Relaxed structures: P3121 Se(10-10) on I4/mmm Ba2SnO4(001)

4 cells of Se(10-10) on 5 of Ba2SnO4(001), with [1-210] along [010]; the film is strained by +2.9% and −3.9% in the plane and −0.6% along its normal. The learned potential PET-MAD placed the film on the substrate, for up to three pairs of terminations. DFT then relaxed up to 6 Å on each side of the interface, with the rest of the substrate held and the rest of the film rigid, and the same atoms of each slab alone.

The interface (Ba30O60Se72Sn15), relaxed in r2SCAN+rVV10:
177
Lattice="4.1438 0 0 0 20.719 0 0 0 53.76" pbc="T T F"
O 4.139 0.004 6.676
O 4.139 4.147 6.676
O 4.139 8.291 6.676
O 4.139 12.435 6.676
O 4.139 16.579 6.676
Ba 2.072 2.072 6.774
Ba 2.072 6.216 6.774
Ba 2.072 10.36 6.774
Ba 2.072 14.504 6.774
Ba 2.072 18.647 6.774
O 2.069 0.001 8.718
Sn 4.14 0.001 8.716
O 4.142 2.074 8.718
O 2.069 4.144 8.718
Sn 4.14 4.145 8.716
O 4.142 6.217 8.718
O 2.069 8.288 8.718
Sn 4.14 8.289 8.716
O 4.142 10.361 8.718
O 2.069 12.432 8.718
Sn 4.14 12.432 8.716
O 4.142 14.505 8.718
O 2.069 16.576 8.718
Sn 4.14 16.576 8.716
O 4.142 18.649 8.718
Ba 2.067 2.071 10.661
Ba 2.067 6.215 10.661
Ba 2.067 10.359 10.661
Ba 2.067 14.503 10.661
Ba 2.067 18.647 10.661
O 4.143 0.005 10.784
O 4.143 4.149 10.784
O 4.143 8.293 10.784
O 4.143 12.436 10.784
O 4.143 16.58 10.784
O 2.072 2.072 13.281
O 2.072 6.216 13.281
O 2.072 10.36 13.281
O 2.072 14.503 13.281
O 2.072 18.647 13.281
Ba 0 0 13.405
Ba 0 4.144 13.405
Ba 0 8.288 13.405
Ba 0 12.431 13.405
Ba 0 16.575 13.405
O 2.072 0 15.352
O 0 2.072 15.352
Sn 2.072 2.072 15.352
O 2.072 4.144 15.352
O 0 6.216 15.352
Sn 2.072 6.216 15.352
O 2.072 8.288 15.352
O 0 10.36 15.352
Sn 2.072 10.36 15.352
O 2.072 12.431 15.352
O 0 14.503 15.352
Sn 2.072 14.503 15.352
O 2.072 16.575 15.352
O 0 18.647 15.352
Sn 2.072 18.647 15.352
Ba 0 0 17.298
Ba 0 4.144 17.298
Ba 0 8.288 17.298
Ba 0 12.431 17.298
Ba 0 16.575 17.298
O 2.072 2.072 17.423
O 2.072 6.216 17.423
O 2.072 10.36 17.423
O 2.072 14.503 17.423
O 2.072 18.647 17.423
O 0.005 4.144 19.883
O 4.14 8.315 19.897
O 0.022 20.655 19.893
Ba 2.081 2.085 20.025
Ba 2.07 6.218 20.028
O 4.14 12.54 19.967
O 0.005 16.52 19.987
Ba 2.066 10.361 20.059
Ba 2.071 14.511 20.104
Ba 2.081 18.635 20.065
Sn 0.02 0.016 21.944
O 2.095 -0.001 21.944
O 0.007 2.071 21.912
Sn 0.001 4.147 21.946
O 2.076 4.148 21.945
O 4.138 6.213 21.94
O 2.066 8.289 21.953
Sn 4.137 8.28 21.96
O 4.133 10.365 21.959
O 2.067 12.442 22.022
Sn 4.138 12.421 22.025
O 0.007 18.629 22.008
Sn 0.004 16.582 22.051
O 4.138 14.547 22.218
O 2.077 16.582 22.162
Ba 2.043 2.173 23.949
Ba 2.044 6.212 23.934
O 0.064 0.026 23.97
O 0.023 4.1 23.971
O 0.002 8.265 23.986
Ba 2.053 10.211 24.006
Ba 2.091 18.84 24.002
O 4.141 12.414 24.057
Ba 2.06 14.207 24.123
O 0.074 16.904 24.217
Se 4.043 16.242 26.042
Se 3.885 0.558 26.616
Se 4.021 10.954 26.708
Se 3.949 5.789 26.761
Se 2.681 17.837 27.274
Se 2.596 12.815 27.507
Se 2.59 2.34 27.572
Se 2.585 7.584 27.591
Se 4.131 14.449 28.215
Se 4.081 19.515 28.266
Se 4.051 4.063 28.413
Se 4.066 9.291 28.408
Se 1.996 0.574 30.326
Se 1.981 5.782 30.346
Se 2.07 16.089 30.294
Se 1.983 10.983 30.352
Se 0.614 17.835 31.128
Se 0.563 2.321 31.159
Se 0.544 7.512 31.207
Se 0.552 12.692 31.239
Se 2.011 4.055 32.009
Se 2.011 9.235 32.009
Se 2.011 14.415 32.009
Se 2.011 19.594 32.009
Se 4.085 0.596 34.037
Se 4.085 5.776 34.037
Se 4.085 10.955 34.037
Se 4.085 16.135 34.037
Se 2.64 2.323 34.886
Se 2.64 7.502 34.886
Se 2.64 12.682 34.886
Se 2.64 17.862 34.886
Se 4.083 4.055 35.721
Se 4.083 9.235 35.721
Se 4.083 14.415 35.721
Se 4.083 19.594 35.721
Se 2.013 0.596 37.749
Se 2.013 5.776 37.749
Se 2.013 10.955 37.749
Se 2.013 16.135 37.749
Se 0.568 2.323 38.598
Se 0.568 7.502 38.598
Se 0.568 12.682 38.598
Se 0.568 17.862 38.598
Se 2.011 4.055 39.433
Se 2.011 9.235 39.433
Se 2.011 14.415 39.433
Se 2.011 19.594 39.433
Se 4.085 0.596 41.461
Se 4.085 5.776 41.461
Se 4.085 10.955 41.461
Se 4.085 16.135 41.461
Se 2.64 2.323 42.31
Se 2.64 7.502 42.31
Se 2.64 12.682 42.31
Se 2.64 17.862 42.31
Se 4.045 4.072 43.137
Se 4.045 9.252 43.137
Se 4.045 14.431 43.137
Se 4.045 19.611 43.137
Se 1.958 0.71 45.316
Se 1.958 5.89 45.316
Se 1.958 11.07 45.316
Se 1.958 16.249 45.316
Se 0.553 2.431 46.233
Se 0.553 7.61 46.233
Se 0.553 12.79 46.233
Se 0.553 17.97 46.233
Se 1.931 4.187 46.998
Se 1.931 9.367 46.998
Se 1.931 14.546 46.998
Se 1.931 19.726 46.998

The strained slab of P3121 Se(10-10) alone (Se72), relaxed in r2SCAN+rVV10:
72
Lattice="4.1438 0 0 0 20.719 0 0 0 33.6" pbc="T T F"
Se 4.06 0.503 6.594
Se 4.061 5.682 6.595
Se 4.061 10.862 6.594
Se 4.06 16.042 6.594
Se 2.658 2.251 7.407
Se 2.658 7.431 7.407
Se 2.658 12.611 7.407
Se 2.658 17.791 7.407
Se 4.081 3.998 8.274
Se 4.081 9.178 8.274
Se 4.082 14.358 8.273
Se 4.081 19.538 8.274
Se 2.004 0.619 10.376
Se 2.004 5.799 10.376
Se 2.004 10.979 10.376
Se 2.005 16.159 10.376
Se 0.574 2.357 11.221
Se 0.574 7.537 11.221
Se 0.574 12.717 11.221
Se 0.574 17.896 11.221
Se 2.012 4.098 12.067
Se 2.012 9.278 12.067
Se 2.012 14.458 12.067
Se 2.012 19.638 12.067
Se 4.086 0.639 14.095
Se 4.086 5.819 14.095
Se 4.086 10.999 14.095
Se 4.086 16.178 14.095
Se 2.641 2.366 14.944
Se 2.641 7.546 14.944
Se 2.641 12.726 14.944
Se 2.641 17.905 14.944
Se 4.084 4.098 15.778
Se 4.084 9.278 15.778
Se 4.084 14.458 15.778
Se 4.084 19.638 15.778
Se 2.014 0.639 17.806
Se 2.014 5.819 17.806
Se 2.014 10.999 17.806
Se 2.014 16.178 17.806
Se 0.569 2.366 18.656
Se 0.569 7.546 18.656
Se 0.569 12.726 18.656
Se 0.569 17.905 18.656
Se 2.012 4.098 19.49
Se 2.012 9.278 19.49
Se 2.012 14.458 19.49
Se 2.012 19.638 19.49
Se 4.086 0.639 21.518
Se 4.086 5.819 21.518
Se 4.086 10.999 21.518
Se 4.086 16.178 21.518
Se 2.641 2.366 22.367
Se 2.641 7.546 22.367
Se 2.641 12.726 22.367
Se 2.641 17.905 22.367
Se 4.046 4.115 23.194
Se 4.046 9.295 23.194
Se 4.046 14.475 23.194
Se 4.046 19.654 23.194
Se 1.96 0.753 25.373
Se 1.96 5.933 25.373
Se 1.96 11.113 25.373
Se 1.96 16.293 25.373
Se 0.554 2.474 26.291
Se 0.554 7.654 26.291
Se 0.554 12.833 26.291
Se 0.554 18.013 26.291
Se 1.932 4.23 27.055
Se 1.932 9.41 27.055
Se 1.932 14.59 27.055
Se 1.932 19.769 27.055
